Orthorhombic MgInCl5 from first principles

MgInCl5 was derived from MgAuF5 (P-1; itself a constructed crystal) by replacing Au by In, then replacing F by Cl.

HSE06: hybrid DFT (VASP), gave the structure
r2SCAN: meta-GGA DFT (VASP), relaxed for itself
SevenNet-l3i5: machine-learned potential, relaxed for itself
MS2: meta-GGA DFT (GPAW), relaxed for itself

Computing times, on virtual CPUs of a shared Intel Xeon server
Method | k-points | One run
HSE06 (VASP) | 3×3×3 | not given
r2SCAN (VASP) | 7×7×7 | not given
MS2 (GPAW) | 7×7×7 | 7.3 min on 8 CPUs
MS0 (VASP) | 7×7×7 | not given
HSE06+BSE (VASP) | 6×6×6 | not given
SevenNet-l3i5 | n/a | under 1 s on 1 CPU
One run is the wall time to compute the 7-atom cell from scratch, at fixed geometry with those k-points, plus any analysis of its bands, orbitals and charges, which differs between methods. Semilocal runs correct the energies, forces and stresses of HSE06 (VASP) for a coarse k-mesh, and a single run's time leaves them out. The time of a method with +BSE in its name includes its semilocal bands and screening, but not the run whose gap it borrows.

A machine-learned potential finds that this structure, once disturbed, distorts and gains at least 96 meV per atom. Optical values are for the mean permittivity over polarisations, from direct transitions, broadened by 0.1 eV or more, and lack excitons, local fields and phonons. They have a k-mesh of their own (12×12×12), which can leave them a few per cent off. For HSE06 they come from its own bands, often on a coarser mesh. The onset of absorption is not the band gap. In tests on known crystals, it was typically 23% too low in PBEsol and 8% too low in r2SCAN, but 9% too high with the hybrid HSE06. In tests on transparent crystals, the index at 589 nm was typically 11% too high in PBEsol and 6% too high in r2SCAN, and 3 or 4% off with the hybrid HSE06. In tests on known crystals, the index and extinction at 193 nm were typically 0.1 off, and at times 0.6. A method whose gap is too narrow can find absorption in a crystal that is really transparent at that wavelength. The HSE06 k-mesh is coarse, which can put its gap about 0.1 eV off.

Property | HSE06 | r2SCAN | SevenNet-l3i5 | MS2
Band gap (eV) | 3.50 | 2.56 | n/a | 2.54
Formation energy (eV/atom) | −1.354 | −1.510 | −1.288 | −1.383
Volume per atom (Å³) | 27.44 | 26.97 | 28.34 | 27.01
Onset of strong absorption (10 per μm), in eV | 4.48 | 3.55 | n/a | n/a
Reflectance at 589 nm (%) | 7.8 | 9.5 | n/a | n/a
Refractive index at 589 nm | 1.78 | 1.89 | n/a | n/a
Extinction coefficient at 193 nm | 0.16 | 0.85 | n/a | n/a

In HSE06 the conduction edge is mainly In s and Cl p. Local-orbital PBEsol in the program SIESTA disagrees on the band gap, giving 1.58 eV. Excitons were added by the Bethe-Salpeter equation (HSE06+BSE, in VASP), on r2SCAN bands moved rigidly to the gap of HSE06. In tests, such excitons' binding energies lay 10 to 90% above those of published calculations. The ions are held still. In a polar crystal their screening weakens the real binding, at times severalfold if it is well under 1 eV. HSE06's gap is often 1 to 3 eV too narrow in a wide-gap crystal, and about 1 eV in a thin film, which puts the excitons too low by as much, and an index up to 15% too high. In HSE06+BSE, the lowest direct exciton's binding energy is 0.99 eV and the lowest bright exciton's energy is 2.70 eV. The binding energy counts from the smallest direct gap, and that exciton is dark or weak.

At 0 K, PBEsol in the program VASP finds it unstable, with imaginary vibration at the zone centre (down to 97i cm⁻¹).

The crystal is orthorhombic (Immm). Its primitive cell in POSCAR format:
MgInCl5
1.0
4.5184 -0.1734 -0.5384
-2.0602 6.6439 -0.1732
-1.5298 -0.9427 6.7221
Cl Mg In
5 1 1
Direct
0.5 0 0
0 0.2722 0.7278
0 0.7278 0.2722
0.3047 0.3047 0.3047
0.6953 0.6953 0.6953
0 0 0
0 0.5 0.5

Mg has 6 Cl at 2.28 to 2.79 Å; In has 6 Cl at 2.34 to 2.79 Å.